Relaxed surfaces of ScNiSn (Pnma)

Miller indices refer to the conventional cell with roughly a = 6.6 Å, b = 4.3 Å, c = 7.5 Å. A slab's termination, or an adsorbate's site, needn't be the most stable one. Unless it was free, the lattice is the bulk crystal's, which may come from another functional.

A (210) slab with H added as an adsorbate (1 H, 12 Ni, 12 Sc and 12 Sn atoms), relaxed in RPBE with the first 18 atoms held:
37
Lattice="7.5945 0 0 0 11.1168 0 0 0 22.0692" pbc="T T F"
Sn 0.519 5.384 6.476
Sn 3.278 10.942 6.476
Sc 2.16 2.774 6.673
Sc 1.638 8.332 6.673
Ni 2.967 5.521 7.066
Ni 0.831 11.079 7.066
Sn 6.877 2.022 7.278
Sn 4.515 7.581 7.278
Sc 5.473 4.73 7.741
Sc 5.919 10.288 7.741
Ni 4.382 1.697 7.962
Ni 7.01 7.255 7.962
Ni 0.634 3.728 8.772
Ni 3.164 9.286 8.772
Sc 1.625 0.959 9.303
Sn 3.187 3.613 9.31
Sc 2.173 6.517 9.303
Sn 0.61 9.172 9.31
Sn 4.387 0.016 10.103
Sn 6.987 5.545 10.171
Sc 6.026 2.603 10.311
Sc 5.363 8.183 10.341
Ni 4.476 5.349 10.715
Ni 6.897 10.917 10.702
Ni 3.151 1.811 11.573
Ni 0.676 7.312 11.589
Sc 1.554 4.246 11.779
Sc 2.286 9.815 11.849
Sn 0.669 1.355 12.327
Sn 3.106 6.893 12.353
Ni 6.719 3.395 12.629
Ni 4.626 8.935 12.824
Sc 5.266 0.591 12.855
Sc 6.003 6.319 12.859
Sn 7.138 9.231 12.944
Sn 4.256 3.71 13.012
H 3.772 10.21 13.372

A (210) slab with CH3 added as an adsorbate (1 C, 3 H, 12 Ni, 12 Sc and 12 Sn atoms), relaxed in RPBE with the first 18 atoms held:
40
Lattice="7.5945 0 0 0 11.1168 0 0 0 22.0692" pbc="T T F"
Sn 0.519 5.384 6.476
Sn 3.278 10.942 6.476
Sc 2.16 2.774 6.673
Sc 1.638 8.332 6.673
Ni 2.967 5.521 7.066
Ni 0.831 11.079 7.066
Sn 6.877 2.022 7.278
Sn 4.515 7.581 7.278
Sc 5.473 4.73 7.741
Sc 5.919 10.288 7.741
Ni 4.382 1.697 7.962
Ni 7.01 7.255 7.962
Ni 0.634 3.728 8.772
Ni 3.164 9.286 8.772
Sc 1.625 0.959 9.303
Sn 3.187 3.613 9.31
Sc 2.173 6.517 9.303
Sn 0.61 9.172 9.31
Sn 4.382 11.115 10.123
Sn 6.985 5.534 10.174
Sc 6.001 2.596 10.296
Sc 5.359 8.177 10.33
Ni 4.476 5.333 10.733
Ni 6.903 10.922 10.692
Ni 3.152 1.824 11.555
Ni 0.678 7.303 11.586
Sc 1.576 4.28 11.785
Sc 2.276 9.849 11.915
Sn 0.645 1.415 12.272
Sn 3.123 6.923 12.323
Ni 6.725 3.47 12.591
Sc 5.263 0.574 12.871
Sc 6.003 6.295 12.856
Ni 4.583 9.011 12.887
Sn 7.108 9.214 12.894
Sn 4.263 3.693 13.033
C 3.537 10.251 14.161
H 2.423 10.36 14.159
H 3.825 0.142 14.56
H 3.734 9.563 15.002

A (210) slab with CH3 added as an adsorbate (1 C, 3 H, 12 Ni, 12 Sc and 12 Sn atoms), relaxed in RPBE with the first 18 atoms held:
40
Lattice="7.5945 0 0 0 11.1168 0 0 0 22.0692" pbc="T T F"
Sn 0.519 5.384 6.476
Sn 3.278 10.942 6.476
Sc 2.16 2.774 6.673
Sc 1.638 8.332 6.673
Ni 2.967 5.521 7.066
Ni 0.831 11.079 7.066
Sn 6.877 2.022 7.278
Sn 4.515 7.581 7.278
Sc 5.473 4.73 7.741
Sc 5.919 10.288 7.741
Ni 4.382 1.697 7.962
Ni 7.01 7.255 7.962
Ni 0.634 3.728 8.772
Ni 3.164 9.286 8.772
Sc 1.625 0.959 9.303
Sn 3.187 3.613 9.31
Sc 2.173 6.517 9.303
Sn 0.61 9.172 9.31
Sn 4.415 11.046 10.215
Sc 6.005 2.576 10.27
Sn 6.987 5.484 10.313
Sc 5.422 8.117 10.317
Ni 4.422 5.405 10.629
Ni 6.954 10.964 10.69
Ni 3.204 1.818 11.576
Ni 0.655 7.419 11.6
Sc 1.65 4.32 11.809
Sc 2.202 9.867 11.787
Sn 0.734 1.43 12.313
Sn 3.163 7.011 12.282
Ni 6.769 3.481 12.517
Ni 4.666 9.125 12.539
Sc 5.407 0.778 12.864
Sn 4.309 3.752 12.957
Sn 7.131 9.357 13.003
Sc 6.139 6.291 13.193
C 6.697 6.13 15.321
H 7.062 5.138 15.636
H 7.466 6.871 15.601
H 5.792 6.349 15.922

A (210) slab (12 Ni, 12 Sc and 12 Sn atoms), relaxed in RPBE with the first 18 atoms held:
36
Lattice="7.5945 0 0 0 11.1168 0 0 0 22.0692" pbc="T T F"
Sn 0.519 5.384 6.476
Sn 3.278 10.942 6.476
Sc 2.16 2.774 6.673
Sc 1.638 8.332 6.673
Ni 2.967 5.521 7.066
Ni 0.831 11.079 7.066
Sn 6.877 2.022 7.278
Sn 4.515 7.581 7.278
Sc 5.473 4.73 7.741
Sc 5.919 10.288 7.741
Ni 4.382 1.697 7.962
Ni 7.01 7.255 7.962
Ni 0.634 3.728 8.772
Ni 3.164 9.286 8.772
Sc 1.625 0.959 9.303
Sn 3.187 3.613 9.31
Sc 2.173 6.517 9.303
Sn 0.61 9.172 9.31
Sn 6.985 5.483 10.219
Sn 4.408 11.033 10.235
Sc 5.991 2.564 10.283
Sc 5.404 8.12 10.28
Ni 4.446 5.349 10.772
Ni 6.947 10.902 10.789
Ni 3.199 1.804 11.603
Ni 0.596 7.362 11.604
Sc 1.632 4.318 11.813
Sc 2.149 9.875 11.822
Sn 0.714 1.456 12.31
Sn 3.089 7.015 12.303
Ni 4.637 9.082 12.533
Ni 6.756 3.513 12.554
Sc 5.408 0.727 12.888
Sc 5.991 6.28 12.881
Sn 4.293 3.699 13.063
Sn 7.097 9.251 13.084
